Relaxed structures from a DFT study of these cases:
- the reaction Ti* + 4 Hacac(g) → Ti vacancy holding 4 H + Ti(acac)4(g) at a top Ti atom (originally bonded to 5 O) on bare rutile TiO2(110)
- the etch reaction TiO2(s) + 4 Hacac(g) → Ti(acac)4(g) + 2 H2O(g) of bulk TiO2 (P42/mnm)
- a top Ti atom (originally bonded to 5 O) carrying 3 acac (the surface has 3 H on its O atoms) on bare rutile TiO2(110)
- a top Ti atom (originally bonded to 5 O) carrying 4 acac (the surface has 4 H on its O atoms) on bare rutile TiO2(110)
- the reaction Ti(acac)3* + Hacac(g) → Ti(acac)4* + H* (on O) at a top Ti atom (originally bonded to 5 O) on bare rutile TiO2(110)
- the reaction Ti(acac)4* + 4 H* (on O) → Ti vacancy holding 4 H + Ti(acac)4(g) at a top Ti atom (originally bonded to 5 O) on bare rutile TiO2(110)

They can include metastable forms and reference structures, such as a clean host or a free molecule. Learned potentials proposed many of the starting structures, and made any amorphous part.

A slab (C20H44O86Ti36), relaxed in r2SCAN+rVV10 with the first 54 atoms held:
186
Lattice="10.9719 0 0 3.3121 10.4601 0 0 0 30" pbc="T T F"
H 0.693 0.504 6
H 3.074 2.247 6
H 5.455 3.991 6
H 7.835 5.734 6
H 10.216 7.477 6
H 12.597 9.221 6
H 6.201 1.511 6.433
O 2.484 1.582 6.391
O 4.865 3.325 6.391
H 8.581 3.255 6.433
H 10.962 4.998 6.433
O 7.245 5.068 6.391
H 2.371 6.741 6.433
O 9.626 6.812 6.391
H 4.751 8.485 6.433
O 12.007 8.555 6.391
H 7.132 10.228 6.433
O 3.415 10.299 6.391
O 6.676 0.872 7.001
O 9.057 2.615 7.001
O 11.438 4.358 7.001
O 2.846 6.102 7.001
O 5.227 7.845 7.001
O 7.608 9.588 7.001
Ti 0 0 8.27
Ti 5.486 0 8.27
O 9.032 0.152 8.27
O 4.321 1.591 8.27
Ti 2.381 1.743 8.27
Ti 7.867 1.743 8.27
O 11.413 1.895 8.27
O 6.701 3.335 8.27
Ti 4.761 3.487 8.27
Ti 10.247 3.487 8.27
O 2.821 3.639 8.27
O 9.082 5.078 8.27
Ti 1.656 5.23 8.27
Ti 7.142 5.23 8.27
O 5.202 5.382 8.27
O 11.463 6.821 8.27
Ti 4.037 6.973 8.27
Ti 9.523 6.973 8.27
O 7.583 7.125 8.27
O 2.871 8.565 8.27
Ti 6.417 8.717 8.27
Ti 11.903 8.717 8.27
O 9.963 8.869 8.27
O 5.252 10.308 8.27
O 6.676 0.872 9.538
O 9.057 2.615 9.538
O 11.438 4.358 9.538
O 2.846 6.102 9.538
O 5.227 7.845 9.538
O 7.608 9.588 9.538
O 2.404 1.731 10.293
O 4.786 3.474 10.289
O 7.153 5.2 10.281
O 9.568 6.976 10.28
O 11.952 8.72 10.31
O 3.332 10.444 10.313
Ti 8.366 6.1 11.38
O 8.629 0.707 11.53
Ti 6.692 0.883 11.541
O 11.011 2.462 11.545
O 7.121 2.753 11.545
O 2.412 4.2 11.532
Ti 5.908 4.302 11.483
O 9.507 4.508 11.535
O 4.794 5.926 11.516
O 11.88 6.247 11.539
O 7.19 7.669 11.486
Ti 10.83 7.903 11.517
O 9.568 9.418 11.513
Ti 1.28 0.89 11.637
O 4.763 1.001 11.556
Ti 3.517 2.583 11.578
Ti 9.094 2.604 11.629
Ti 11.451 4.354 11.601
Ti 2.859 6.102 11.579
Ti 5.25 7.831 11.556
O 3.308 7.989 11.562
Ti 7.653 9.573 11.572
O 5.684 9.716 11.557
Ti 13.199 9.657 11.551
O 2.425 1.739 12.801
O 7.172 5.254 12.812
O 9.523 6.961 12.796
O 0.014 0.028 12.883
O 4.796 3.474 12.859
O 11.889 8.706 12.897
O 6.738 0.81 13.504
O 9.045 2.599 13.51
O 11.425 4.347 13.535
O 2.817 6.075 13.483
O 5.285 7.756 13.485
O 7.647 9.508 13.496
H 3.6 1.325 14.165
Ti 7.142 5.27 14.592
Ti 9.525 6.967 14.568
O 4.36 1.53 14.748
Ti 6.41 8.698 14.668
Ti 0.224 0.075 14.847
Ti 7.922 1.624 14.794
H 2.367 2.873 14.816
O 6.75 3.381 14.848
Ti 4.863 3.465 14.769
O 5.193 5.331 14.82
Ti 3.926 6.894 14.783
O 2.916 8.569 14.786
Ti 12.036 8.699 14.819
O 5.286 10.14 14.789
Ti 10.347 3.486 14.876
O 11.4 6.824 14.904
O 7.618 7.123 14.911
Ti 8.941 10.43 14.887
O 9.051 0.117 14.976
O 11.238 1.87 14.984
O 2.872 3.69 14.962
O 9.033 5.119 14.976
Ti 12.576 5.248 14.984
O 9.942 8.811 14.958
O 6.659 0.914 16.009
O 2.812 6.161 15.995
O 8.97 2.66 16.128
O 11.412 4.358 16.083
O 5.204 7.68 16.111
O 7.57 9.61 16.109
H 6.969 10.259 16.496
H 8.389 3.247 16.631
O 5.003 3.306 16.835
O 12.176 8.566 16.869
O 3.897 10.318 16.966
O 6.68 5.854 17.303
H 9.629 8.129 17.483
H 9.336 5.572 17.686
H 9.925 9.826 17.692
H 11.015 2.515 17.751
C 5.737 2.982 17.79
Ti 5.227 7.155 17.836
H 9.708 1.365 17.903
C 0.676 0.507 18.028
H 4.792 1.076 17.969
H 2.732 3.373 17.985
C 7.329 4.972 17.991
C 11.647 8.63 18.005
O 4.142 5.559 18.12
C 10.166 8.845 18.106
C 6.909 3.672 18.23
C 10.687 1.624 18.3
H 1.666 4.699 18.342
O 6.114 8.775 18.354
C 8.652 5.427 18.531
O 3.583 7.987 18.505
C 5.326 1.784 18.598
C 2.455 4.077 18.775
H 7.53 3.112 18.92
C 1.672 0.285 19.041
H 8.524 6.39 19.028
H 6.18 1.299 19.071
C 3.626 4.943 19.1
H 9.81 8.769 19.132
H 9.1 4.702 19.21
C 12.378 8.56 19.216
C 5.947 9.763 19.164
H 10.631 1.864 19.362
H 4.649 2.127 19.388
C 2.759 8.297 19.42
H 2.079 3.544 19.647
O 5.846 6.597 19.83
H 1.655 1.004 19.85
H 7.922 9.846 19.934
H 11.806 8.743 20.118
C 6.903 9.783 20.321
C 4.153 5.041 20.392
C 5.291 5.813 20.659
C 3.26 8.384 20.846
H 4.345 8.346 20.872
H 6.827 8.829 20.85
H 3.412 0.152 21.003
H 3.72 4.444 21.183
H 13.889 9.311 21.307
H 2.863 7.551 21.43
H 6.983 5.478 21.899
C 5.931 5.745 22.018
H 5.904 6.737 22.477
H 5.444 5.03 22.678

A slab (H16O78Ti35), relaxed in r2SCAN+rVV10 with the first 54 atoms held:
129
Lattice="10.9719 0 0 3.3121 10.4601 0 0 0 30" pbc="T T F"
H 0.693 0.504 6
H 3.074 2.247 6
H 5.455 3.991 6
H 7.835 5.734 6
H 10.216 7.477 6
H 12.597 9.221 6
H 6.201 1.511 6.433
O 2.484 1.582 6.391
O 4.865 3.325 6.391
H 8.581 3.255 6.433
H 10.962 4.998 6.433
O 7.245 5.068 6.391
H 2.371 6.741 6.433
O 9.626 6.812 6.391
H 4.751 8.485 6.433
O 12.007 8.555 6.391
H 7.132 10.228 6.433
O 3.415 10.299 6.391
O 6.676 0.872 7.001
O 9.057 2.615 7.001
O 11.438 4.358 7.001
O 2.846 6.102 7.001
O 5.227 7.845 7.001
O 7.608 9.588 7.001
Ti 0 0 8.27
Ti 5.486 0 8.27
O 9.032 0.152 8.27
O 4.321 1.591 8.27
Ti 2.381 1.743 8.27
Ti 7.867 1.743 8.27
O 11.413 1.895 8.27
O 6.701 3.335 8.27
Ti 4.761 3.487 8.27
Ti 10.247 3.487 8.27
O 2.821 3.639 8.27
O 9.082 5.078 8.27
Ti 1.656 5.23 8.27
Ti 7.142 5.23 8.27
O 5.202 5.382 8.27
O 11.463 6.821 8.27
Ti 4.037 6.973 8.27
Ti 9.523 6.973 8.27
O 7.583 7.125 8.27
O 2.871 8.565 8.27
Ti 6.417 8.717 8.27
Ti 11.903 8.717 8.27
O 9.963 8.869 8.27
O 5.252 10.308 8.27
O 6.676 0.872 9.538
O 9.057 2.615 9.538
O 11.438 4.358 9.538
O 2.846 6.102 9.538
O 5.227 7.845 9.538
O 7.608 9.588 9.538
O 0.021 0.003 10.284
O 2.403 1.729 10.29
O 4.777 3.469 10.286
O 7.161 5.221 10.295
O 9.535 6.969 10.302
O 11.921 8.714 10.29
Ti 5.918 4.311 11.417
Ti 13.152 9.632 11.417
O 2.42 4.207 11.532
O 9.508 4.522 11.549
O 4.799 5.931 11.533
Ti 8.322 6.103 11.466
O 11.877 6.262 11.532
Ti 10.733 7.863 11.46
O 3.298 7.997 11.536
O 8.645 0.711 11.552
Ti 1.289 0.902 11.581
O 4.756 1.019 11.58
O 11.004 2.46 11.556
Ti 3.492 2.582 11.59
Ti 9.072 2.596 11.634
O 7.123 2.768 11.555
Ti 11.426 4.359 11.594
Ti 2.854 6.11 11.598
O 7.192 7.67 11.556
Ti 5.237 7.832 11.636
O 9.57 9.415 11.562
O 5.678 9.723 11.565
Ti 6.67 0.881 11.681
Ti 7.621 9.595 11.689
O 2.377 1.754 12.79
O 4.774 3.503 12.825
O 7.163 5.223 12.835
O 9.547 6.964 12.84
O 11.922 8.706 12.824
O 3.334 10.421 12.821
O 9.049 2.641 13.532
O 11.463 4.38 13.529
O 2.838 6.112 13.509
O 5.231 7.802 13.528
O 6.713 0.859 13.55
O 7.622 9.574 13.556
H 1.257 2.097 14.547
Ti 4.702 3.528 14.633
Ti 7.147 5.223 14.622
Ti 9.549 6.96 14.633
Ti 11.937 8.726 14.61
Ti 3.409 10.4 14.631
Ti 1.714 5.187 14.725
O 11.355 1.876 14.915
Ti 10.106 3.448 14.937
O 5.252 5.367 14.939
O 9.067 0.084 14.966
H 3.478 1.392 14.951
O 4.417 1.627 14.997
Ti 7.826 1.705 15.005
O 6.692 3.38 14.987
O 2.956 3.816 14.976
O 9.088 5.105 14.97
O 11.469 6.835 14.98
Ti 4.174 7.031 14.952
O 7.649 7.069 14.966
O 2.85 8.552 14.98
Ti 6.434 8.793 15.007
O 10.018 8.802 14.977
O 5.141 10.167 14.979
Ti 8.852 10.4 15.034
O 6.709 0.835 16.11
O 9.076 2.592 16.081
O 11.472 4.336 16.124
O 5.269 7.787 16.095
O 7.629 9.595 16.104
O 2.847 6.122 16.155
H 11.926 3.751 16.739
H 2.379 6.715 16.75

A slab (H16O78Ti35), relaxed in r2SCAN+rVV10 with the first 54 atoms held:
129
Lattice="10.9719 0 0 3.3121 10.4601 0 0 0 30" pbc="T T F"
H 0.693 0.504 6
H 3.074 2.247 6
H 5.455 3.991 6
H 7.835 5.734 6
H 10.216 7.477 6
H 12.597 9.221 6
H 6.201 1.511 6.433
O 2.484 1.582 6.391
O 4.865 3.325 6.391
H 8.581 3.255 6.433
H 10.962 4.998 6.433
O 7.245 5.068 6.391
H 2.371 6.741 6.433
O 9.626 6.812 6.391
H 4.751 8.485 6.433
O 12.007 8.555 6.391
H 7.132 10.228 6.433
O 3.415 10.299 6.391
O 6.676 0.872 7.001
O 9.057 2.615 7.001
O 11.438 4.358 7.001
O 2.846 6.102 7.001
O 5.227 7.845 7.001
O 7.608 9.588 7.001
Ti 0 0 8.27
Ti 5.486 0 8.27
O 9.032 0.152 8.27
O 4.321 1.591 8.27
Ti 2.381 1.743 8.27
Ti 7.867 1.743 8.27
O 11.413 1.895 8.27
O 6.701 3.335 8.27
Ti 4.761 3.487 8.27
Ti 10.247 3.487 8.27
O 2.821 3.639 8.27
O 9.082 5.078 8.27
Ti 1.656 5.23 8.27
Ti 7.142 5.23 8.27
O 5.202 5.382 8.27
O 11.463 6.821 8.27
Ti 4.037 6.973 8.27
Ti 9.523 6.973 8.27
O 7.583 7.125 8.27
O 2.871 8.565 8.27
Ti 6.417 8.717 8.27
Ti 11.903 8.717 8.27
O 9.963 8.869 8.27
O 5.252 10.308 8.27
O 6.676 0.872 9.538
O 9.057 2.615 9.538
O 11.438 4.358 9.538
O 2.846 6.102 9.538
O 5.227 7.845 9.538
O 7.608 9.588 9.538
O 2.414 1.728 10.287
O 4.774 3.467 10.29
O 7.157 5.214 10.297
O 9.533 6.962 10.302
O 11.918 8.705 10.292
O 3.331 10.453 10.284
Ti 5.908 4.303 11.428
Ti 13.137 9.621 11.41
O 8.652 0.708 11.547
Ti 1.286 0.915 11.54
O 11.004 2.455 11.54
O 2.428 4.207 11.53
O 4.803 5.935 11.538
Ti 8.309 6.094 11.468
O 11.879 6.26 11.541
Ti 10.727 7.84 11.461
O 3.3 8 11.545
O 4.758 1.014 11.591
Ti 3.51 2.568 11.62
Ti 9.064 2.608 11.633
O 7.124 2.764 11.554
Ti 11.436 4.352 11.602
O 9.514 4.524 11.553
Ti 2.866 6.095 11.605
O 7.192 7.669 11.552
Ti 5.231 7.848 11.632
O 9.572 9.411 11.557
O 5.681 9.727 11.561
Ti 6.682 0.866 11.679
Ti 7.625 9.586 11.691
O 2.356 1.757 12.787
O 4.771 3.49 12.832
O 7.157 5.221 12.837
O 9.538 6.965 12.838
O 11.917 8.704 12.829
O 3.33 10.428 12.821
O 6.743 0.855 13.543
O 9.059 2.649 13.522
O 11.498 4.353 13.527
O 2.855 6.11 13.515
O 5.259 7.826 13.534
O 7.63 9.561 13.561
H 1.213 2.105 14.34
Ti 7.122 5.193 14.627
Ti 9.573 6.966 14.631
Ti 11.911 8.677 14.614
Ti 3.3 10.415 14.602
Ti 4.701 3.407 14.663
Ti 1.754 5.163 14.746
O 9.109 0.095 14.945
O 11.39 1.874 14.862
Ti 10.116 3.465 14.923
O 11.484 6.821 14.927
Ti 4.192 7.042 14.935
O 2.894 8.58 14.912
Ti 5.469 0.077 15.012
O 4.499 1.654 14.993
Ti 7.838 1.71 15.014
O 6.725 3.372 14.997
O 9.101 5.104 14.966
O 5.276 5.369 14.981
O 7.665 7.058 14.999
Ti 6.551 8.678 15.031
O 10.039 8.798 14.958
O 2.97 3.841 15.07
O 5.203 10.228 15.061
H 2.399 0.587 15.166
O 6.764 0.811 16.108
O 9.12 2.573 16.074
O 11.478 4.335 16.129
O 2.829 6.22 16.149
O 5.285 7.799 16.092
O 7.644 9.587 16.108
H 11.91 3.7 16.71
H 3.218 5.673 16.838

A slab (H16O78Ti35), relaxed in r2SCAN+rVV10 with the first 54 atoms held:
129
Lattice="10.9719 0 0 3.3121 10.4601 0 0 0 30" pbc="T T F"
H 0.693 0.504 6
H 3.074 2.247 6
H 5.455 3.991 6
H 7.835 5.734 6
H 10.216 7.477 6
H 12.597 9.221 6
H 6.201 1.511 6.433
O 2.484 1.582 6.391
O 4.865 3.325 6.391
H 8.581 3.255 6.433
H 10.962 4.998 6.433
O 7.245 5.068 6.391
H 2.371 6.741 6.433
O 9.626 6.812 6.391
H 4.751 8.485 6.433
O 12.007 8.555 6.391
H 7.132 10.228 6.433
O 3.415 10.299 6.391
O 6.676 0.872 7.001
O 9.057 2.615 7.001
O 11.438 4.358 7.001
O 2.846 6.102 7.001
O 5.227 7.845 7.001
O 7.608 9.588 7.001
Ti 0 0 8.27
Ti 5.486 0 8.27
O 9.032 0.152 8.27
O 4.321 1.591 8.27
Ti 2.381 1.743 8.27
Ti 7.867 1.743 8.27
O 11.413 1.895 8.27
O 6.701 3.335 8.27
Ti 4.761 3.487 8.27
Ti 10.247 3.487 8.27
O 2.821 3.639 8.27
O 9.082 5.078 8.27
Ti 1.656 5.23 8.27
Ti 7.142 5.23 8.27
O 5.202 5.382 8.27
O 11.463 6.821 8.27
Ti 4.037 6.973 8.27
Ti 9.523 6.973 8.27
O 7.583 7.125 8.27
O 2.871 8.565 8.27
Ti 6.417 8.717 8.27
Ti 11.903 8.717 8.27
O 9.963 8.869 8.27
O 5.252 10.308 8.27
O 6.676 0.872 9.538
O 9.057 2.615 9.538
O 11.438 4.358 9.538
O 2.846 6.102 9.538
O 5.227 7.845 9.538
O 7.608 9.588 9.538
O 2.405 1.731 10.29
O 4.769 3.479 10.284
O 7.156 5.224 10.291
O 9.539 6.972 10.302
O 11.922 8.708 10.295
O 3.341 10.453 10.286
Ti 5.908 4.33 11.418
Ti 13.166 9.618 11.417
O 8.641 0.709 11.533
O 11.004 2.459 11.533
O 7.126 2.765 11.536
O 9.502 4.522 11.532
Ti 8.326 6.101 11.46
O 11.876 6.256 11.548
Ti 10.73 7.869 11.467
Ti 1.263 0.946 11.59
Ti 6.691 0.866 11.636
O 4.761 1.016 11.565
Ti 3.525 2.546 11.581
Ti 9.055 2.614 11.597
O 2.418 4.208 11.557
Ti 11.445 4.374 11.594
O 4.797 5.929 11.553
Ti 2.863 6.089 11.635
O 7.192 7.674 11.562
O 3.296 8.001 11.555
O 9.573 9.414 11.557
O 5.677 9.729 11.58
Ti 5.228 7.857 11.681
Ti 7.604 9.587 11.688
O 10.967 0.005 12.825
O 2.386 1.761 12.79
O 4.807 3.464 12.821
O 7.161 5.219 12.823
O 9.539 6.957 12.84
O 11.918 8.704 12.835
O 6.727 0.864 13.529
O 9.061 2.634 13.51
O 11.42 4.35 13.529
O 2.834 6.127 13.532
O 5.24 7.815 13.551
O 7.628 9.58 13.556
H 2.397 2.93 14.544
Ti 10.963 0.08 14.633
Ti 4.802 3.386 14.63
Ti 7.136 5.21 14.61
Ti 9.54 6.954 14.633
Ti 11.922 8.719 14.622
Ti 10.281 3.428 14.724
O 9.043 0.109 14.939
O 2.869 3.697 14.913
Ti 1.746 5.362 14.938
Ti 5.419 0.017 15.007
H 2.398 0.6 14.954
Ti 7.783 1.639 14.952
O 4.5 1.665 14.98
O 11.215 1.83 14.976
O 6.732 3.36 14.981
O 9.079 5.085 14.98
O 5.269 5.337 14.965
O 11.447 6.833 14.972
Ti 4.097 7.01 15.006
O 7.642 7.062 14.977
O 2.843 8.596 14.988
Ti 6.47 8.656 15.034
O 10.01 8.798 14.966
O 5.2 10.236 14.998
O 6.73 0.823 16.095
O 11.461 4.327 16.124
O 2.875 6.084 16.081
O 5.264 7.811 16.11
O 7.606 9.581 16.104
O 9.049 2.629 16.155
H 11.882 3.716 16.737
H 8.626 3.254 16.751

A slab (H16O78Ti35), relaxed in r2SCAN+rVV10 with the first 54 atoms held:
129
Lattice="10.9719 0 0 3.3121 10.4601 0 0 0 30" pbc="T T F"
H 0.693 0.504 6
H 3.074 2.247 6
H 5.455 3.991 6
H 7.835 5.734 6
H 10.216 7.477 6
H 12.597 9.221 6
H 6.201 1.511 6.433
O 2.484 1.582 6.391
O 4.865 3.325 6.391
H 8.581 3.255 6.433
H 10.962 4.998 6.433
O 7.245 5.068 6.391
H 2.371 6.741 6.433
O 9.626 6.812 6.391
H 4.751 8.485 6.433
O 12.007 8.555 6.391
H 7.132 10.228 6.433
O 3.415 10.299 6.391
O 6.676 0.872 7.001
O 9.057 2.615 7.001
O 11.438 4.358 7.001
O 2.846 6.102 7.001
O 5.227 7.845 7.001
O 7.608 9.588 7.001
Ti 0 0 8.27
Ti 5.486 0 8.27
O 9.032 0.152 8.27
O 4.321 1.591 8.27
Ti 2.381 1.743 8.27
Ti 7.867 1.743 8.27
O 11.413 1.895 8.27
O 6.701 3.335 8.27
Ti 4.761 3.487 8.27
Ti 10.247 3.487 8.27
O 2.821 3.639 8.27
O 9.082 5.078 8.27
Ti 1.656 5.23 8.27
Ti 7.142 5.23 8.27
O 5.202 5.382 8.27
O 11.463 6.821 8.27
Ti 4.037 6.973 8.27
Ti 9.523 6.973 8.27
O 7.583 7.125 8.27
O 2.871 8.565 8.27
Ti 6.417 8.717 8.27
Ti 11.903 8.717 8.27
O 9.963 8.869 8.27
O 5.252 10.308 8.27
O 6.676 0.872 9.538
O 9.057 2.615 9.538
O 11.438 4.358 9.538
O 2.846 6.102 9.538
O 5.227 7.845 9.538
O 7.608 9.588 9.538
O 2.4 1.727 10.286
O 4.787 3.465 10.281
O 7.165 5.218 10.293
O 9.54 6.965 10.3
O 11.925 8.711 10.292
O 3.339 10.455 10.285
Ti 5.923 4.313 11.415
Ti 13.161 9.632 11.42
O 8.648 0.711 11.544
O 11.006 2.455 11.543
O 2.424 4.207 11.528
O 4.795 5.926 11.529
Ti 8.332 6.099 11.463
O 11.874 6.254 11.54
Ti 10.74 7.862 11.461
O 3.299 7.997 11.544
Ti 1.294 0.901 11.6
O 4.761 1.016 11.58
Ti 3.499 2.574 11.57
Ti 9.075 2.591 11.625
O 7.13 2.768 11.566
Ti 11.436 4.345 11.601
O 9.512 4.517 11.56
Ti 2.853 6.11 11.595
O 7.194 7.668 11.55
Ti 5.242 7.828 11.637
O 9.571 9.41 11.558
O 5.677 9.719 11.571
Ti 6.676 0.875 11.686
Ti 7.623 9.589 11.685
O 2.399 1.746 12.783
O 4.769 3.514 12.813
O 7.16 5.225 12.834
O 9.542 6.962 12.833
O 11.918 8.705 12.83
O 3.323 10.444 12.824
O 6.73 0.841 13.546
O 9.075 2.62 13.542
O 11.485 4.327 13.537
O 2.822 6.12 13.516
O 5.239 7.784 13.527
O 7.62 9.565 13.555
Ti 4.72 3.513 14.614
Ti 7.137 5.22 14.621
Ti 9.543 6.964 14.623
Ti 11.947 8.696 14.619
Ti 3.41 10.413 14.639
H 3.497 1.376 14.702
Ti 1.728 5.158 14.72
O 4.416 1.606 14.921
Ti 10.095 3.438 14.943
O 2.861 8.553 14.944
O 9.061 0.075 14.988
Ti 7.838 1.677 15.01
O 11.338 1.859 15.029
H 1.302 2.107 15.03
O 6.683 3.371 14.962
O 2.966 3.798 14.998
O 9.081 5.108 14.99
O 5.247 5.358 14.964
O 11.458 6.825 14.958
Ti 4.158 7.047 14.951
O 7.642 7.067 14.963
Ti 6.438 8.78 15.01
O 10.016 8.797 14.979
O 5.136 10.154 14.965
Ti 8.848 10.389 15.033
O 6.685 0.844 16.11
O 9.027 2.626 16.09
O 11.476 4.335 16.118
O 5.271 7.773 16.097
O 7.625 9.587 16.106
O 2.819 6.157 16.155
H 3.209 5.569 16.809
H 11.165 4.873 16.85

A slab (H16O78Ti35), relaxed in r2SCAN+rVV10 with the first 54 atoms held:
129
Lattice="10.9719 0 0 3.3121 10.4601 0 0 0 30" pbc="T T F"
H 0.693 0.504 6
H 3.074 2.247 6
H 5.455 3.991 6
H 7.835 5.734 6
H 10.216 7.477 6
H 12.597 9.221 6
H 6.201 1.511 6.433
O 2.484 1.582 6.391
O 4.865 3.325 6.391
H 8.581 3.255 6.433
H 10.962 4.998 6.433
O 7.245 5.068 6.391
H 2.371 6.741 6.433
O 9.626 6.812 6.391
H 4.751 8.485 6.433
O 12.007 8.555 6.391
H 7.132 10.228 6.433
O 3.415 10.299 6.391
O 6.676 0.872 7.001
O 9.057 2.615 7.001
O 11.438 4.358 7.001
O 2.846 6.102 7.001
O 5.227 7.845 7.001
O 7.608 9.588 7.001
Ti 0 0 8.27
Ti 5.486 0 8.27
O 9.032 0.152 8.27
O 4.321 1.591 8.27
Ti 2.381 1.743 8.27
Ti 7.867 1.743 8.27
O 11.413 1.895 8.27
O 6.701 3.335 8.27
Ti 4.761 3.487 8.27
Ti 10.247 3.487 8.27
O 2.821 3.639 8.27
O 9.082 5.078 8.27
Ti 1.656 5.23 8.27
Ti 7.142 5.23 8.27
O 5.202 5.382 8.27
O 11.463 6.821 8.27
Ti 4.037 6.973 8.27
Ti 9.523 6.973 8.27
O 7.583 7.125 8.27
O 2.871 8.565 8.27
Ti 6.417 8.717 8.27
Ti 11.903 8.717 8.27
O 9.963 8.869 8.27
O 5.252 10.308 8.27
O 6.676 0.872 9.538
O 9.057 2.615 9.538
O 11.438 4.358 9.538
O 2.846 6.102 9.538
O 5.227 7.845 9.538
O 7.608 9.588 9.538
O 2.393 1.731 10.282
O 4.787 3.473 10.278
O 7.169 5.223 10.292
O 9.541 6.964 10.3
O 11.928 8.709 10.289
O 3.339 10.456 10.282
Ti 5.922 4.318 11.417
Ti 13.166 9.634 11.424
O 8.638 0.71 11.539
O 2.415 4.208 11.535
O 4.802 5.933 11.531
Ti 8.329 6.11 11.473
O 11.879 6.251 11.541
O 7.195 7.674 11.55
Ti 10.734 7.877 11.464
O 3.303 7.996 11.544
O 9.566 9.41 11.549
Ti 1.277 0.924 11.614
O 4.751 1.009 11.558
O 11.001 2.461 11.551
Ti 3.495 2.574 11.572
Ti 9.069 2.598 11.592
O 7.13 2.769 11.557
Ti 11.429 4.366 11.6
O 9.507 4.511 11.556
Ti 2.853 6.105 11.6
Ti 5.235 7.83 11.65
Ti 7.605 9.603 11.603
O 5.685 9.721 11.57
Ti 6.678 0.876 11.696
O 2.4 1.749 12.773
O 4.773 3.508 12.808
O 7.167 5.229 12.829
O 9.558 6.956 12.839
O 11.923 8.705 12.816
O 3.317 10.45 12.823
O 6.685 0.856 13.54
O 9.053 2.594 13.538
O 2.842 6.111 13.513
O 5.236 7.794 13.54
O 7.639 9.565 13.547
O 11.453 4.35 13.551
Ti 4.721 3.526 14.618
Ti 7.181 5.234 14.622
Ti 9.581 6.892 14.641
Ti 11.957 8.73 14.61
Ti 0.105 0.026 14.658
Ti 1.739 5.165 14.733
Ti 7.903 1.809 14.924
Ti 10.275 3.321 14.937
O 6.681 3.356 14.947
Ti 8.781 10.311 14.902
O 9.01 0.078 14.982
H 3.481 1.433 14.991
O 4.435 1.621 14.977
O 11.232 1.796 15.046
O 2.982 3.834 14.998
O 9.097 5.083 14.955
O 5.264 5.364 14.95
O 11.476 6.824 14.993
Ti 4.157 7.027 14.967
O 7.656 7.059 14.959
O 2.842 8.55 15.007
Ti 6.397 8.773 15.005
O 10.02 8.805 15.001
O 5.154 10.135 14.97
O 8.998 2.629 16.072
O 5.269 7.771 16.109
O 7.641 9.594 16.079
O 6.683 0.856 16.173
O 11.507 4.312 16.153
O 2.837 6.117 16.172
H 12.022 3.715 16.707
H 2.332 6.74 16.703
H 7.077 0.373 16.905
